Relaxed point defects in NiGe64 (R-3m)

Each is one defect in a periodic cell, named by the atoms that it adds and removes. Nearby atoms may have rearranged, and its site needn't be the most stable one. Unless it was free, the lattice is the bulk crystal's, which may come from another functional.

One interstitial Co atom (CoGe64Ni, net moment 1.2 μB), relaxed in r2SCAN with the lattice free:
66
Lattice="-8.0428 4.6435 6.5965 -8.0528 -4.6589 -6.5978 -0.0083 -9.3033 6.5978" pbc="T T T"
Ge -8.052 -6.994 -3.712
Ge -10.07 -3.493 -3.664
Ge -6.026 -3.506 -3.685
Ge -8.047 -4.667 -2.89
Ge -8.143 -11.619 -0.466
Ge -14.057 -1.228 -0.49
Ge -10.073 -8.149 -0.446
Ge -6.033 -8.079 -0.428
Ge -12.079 -4.664 -0.4
Ge -8.05 -4.662 -0.422
Ge -4.025 -4.655 -0.396
Ge -10.07 -1.168 -0.402
Ge -6.034 -1.169 -0.421
Ge -2.057 -1.197 -0.438
Ge -10.056 -5.828 0.392
Ge -6.041 -5.795 0.449
Ge -12.07 -2.341 0.43
Ge -8.048 -2.335 0.397
Ge -4.04 -2.337 0.443
Ge -8.09 -9.256 0.468
Ge -2.018 -5.817 2.846
Ge -12.068 -9.321 2.852
Ge -8.065 -9.305 2.926
Ge -4.024 -9.303 2.879
Ge -14.092 -5.823 2.88
Ge -10.054 -5.828 2.855
Ge -6.042 -5.823 2.912
Ge -12.079 -2.327 2.891
Ge -8.044 -2.335 2.867
Ge -4.023 -2.325 2.907
Ge -6.026 1.15 2.854
Ge -10.07 1.152 2.895
Ge -10.078 -10.47 3.735
Ge -6.037 -10.474 3.707
Ge -12.065 -6.995 3.662
Ge -8.06 -6.979 3.733
Ge -4.015 -6.983 3.697
Ge -14.084 -3.495 3.709
Ge -10.062 -3.502 3.676
Ge -6.04 -3.492 3.721
Ge -2.007 -3.503 3.693
Ge -12.068 -0.014 3.742
Ge -8.042 -0.005 3.681
Ge -4.031 -0.002 3.734
Ge -12.011 -6.992 6.12
Ge -10.038 -3.487 6.139
Ge -8.044 -0.025 6.145
Ge -8.059 -6.981 6.196
Ge -4.032 -6.982 6.158
Ge -6.038 -3.496 6.191
Co -14.11 -5.869 6.592
Ge -10.061 -8.156 7.034
Ge -6.04 -8.151 6.988
Ge -8.052 -4.661 7.009
Ge -4.017 -4.663 6.99
Ge -12.02 -4.622 7.016
Ge -10.058 -1.172 6.983
Ge -6.035 -1.168 7.009
Ge -8.048 2.262 7.025
Ge -14.031 -8.22 7.054
Ge -2.074 -8.146 7.078
Ge -8.058 -4.66 9.478
Ge -10.071 -5.829 10.3
Ge -6.029 -5.826 10.252
Ge -8.063 -2.33 10.273
Ni -8.049 -4.66 13.19
